Relaxed structures: Pm-3m TlBr(110) on I-42d CuInS2(110)

2 cells of TlBr(110) on 1 of CuInS2(110), with [1-1-1] along [1-11]; the film is strained by −0.7% and −1.7% in the plane and +1.0% along its normal. The learned potential PET-MAD placed the film on the substrate, for up to three pairs of terminations. DFT then relaxed up to 6 Å on each side of the interface, with the rest of the substrate held and the rest of the film rigid, and the same atoms of each slab alone.

The interface (14 Br, 12 Cu, 12 In, 24 S and 14 Tl atoms), relaxed in r2SCAN+rVV10:
76
Lattice="6.7768 0 0 -2.3177 6.3681 0 0 0 56" pbc="T T F"
S 1.046 3.769 7.242
S 5.702 0.843 7.366
Cu -0.854 2.984 8.042
In 1.35 5.997 7.974
Cu 2.058 3.312 9.224
S 4.342 3.916 9.311
In 0.067 0.03 9.391
S 2.329 0.976 9.531
S 1.138 4.064 11.216
In 5.593 3.179 11.325
Cu 1.089 6.367 11.325
S 5.591 0.704 11.45
S 2.187 0.704 13.162
Cu 0 0 13.275
In 2.23 3.184 13.275
S 4.546 4.072 13.388
S 5.705 0.888 15.106
In 3.388 0 15.219
Cu -1.159 3.184 15.219
S 1.028 3.888 15.331
S 4.416 3.888 17.049
In 0 0 17.162
Cu 2.23 3.184 17.162
S 2.316 0.888 17.275
S 1.157 4.072 18.993
Cu 3.388 0 19.106
In -1.159 3.184 19.106
S 5.575 0.704 19.218
S 2.187 0.704 20.936
Cu 0 0 21.049
In 2.23 3.184 21.049
S 4.546 4.072 21.162
S 5.705 0.888 22.88
In 3.388 0 22.993
Cu -1.159 3.184 22.993
S 1.028 3.888 23.105
S 4.407 3.885 24.813
Cu 2.219 3.181 24.943
In 4.456 6.366 24.932
S 2.312 0.884 25.055
S 1.142 4.088 26.766
Cu 3.319 0.011 26.938
In 5.617 3.176 26.86
S 5.528 0.703 26.976
Cu -2.028 6.244 28.349
In 2.274 3.063 28.698
S 2.287 0.651 28.855
S 4.529 4.075 28.895
Br 1.363 3.758 31.154
Tl 2.689 0.478 31.743
Br 6.131 0.395 31.811
Tl 4.922 3.535 31.87
Tl 0.454 1.913 34.605
Br -0.653 5.112 34.616
Tl 2.684 5.236 34.568
Br 3.816 2.008 34.705
Tl 2.732 0.384 37.418
Br 6.12 0.384 37.418
Br 1.573 3.568 37.418
Tl 4.961 3.568 37.418
Tl 0.458 1.976 40.24
Br 3.846 1.976 40.24
Br -0.701 5.16 40.24
Tl 2.688 5.16 40.24
Tl 2.732 0.384 43.062
Br 6.12 0.384 43.062
Br 1.573 3.568 43.062
Tl 4.961 3.568 43.062
Tl 0.458 1.977 45.953
Br 3.846 1.98 45.962
Br -0.702 5.164 45.962
Tl 2.687 5.162 45.953
Tl 2.732 0.38 48.69
Br 6.111 0.386 48.707
Br 1.564 3.57 48.707
Tl 4.962 3.564 48.69

The strained slab of Pm-3m TlBr(110) alone (14 Br and 14 Tl atoms), relaxed in r2SCAN+rVV10:
28
Lattice="6.7768 0 0 -2.3177 6.3681 0 0 0 30.24" pbc="T T F"
Tl 2.728 0.382 6.671
Br 6.107 0.388 6.652
Br 1.56 3.572 6.652
Tl 4.958 3.566 6.671
Tl 0.452 1.977 9.406
Br 3.84 1.981 9.398
Br -0.707 5.165 9.398
Tl 2.681 5.161 9.406
Tl 2.726 0.386 12.3
Br 6.115 0.386 12.3
Br 1.567 3.571 12.3
Tl 4.956 3.571 12.3
Tl 0.453 1.979 15.122
Br 3.841 1.979 15.122
Br -0.706 5.162 15.122
Tl 2.682 5.162 15.122
Tl 2.726 0.386 17.944
Br 6.115 0.386 17.944
Br 1.567 3.571 17.944
Tl 4.956 3.571 17.944
Tl 0.453 1.98 20.835
Br 3.84 1.982 20.844
Br -0.707 5.166 20.844
Tl 2.682 5.164 20.835
Tl 2.727 0.382 23.572
Br 6.106 0.388 23.588
Br 1.559 3.572 23.588
Tl 4.957 3.566 23.572
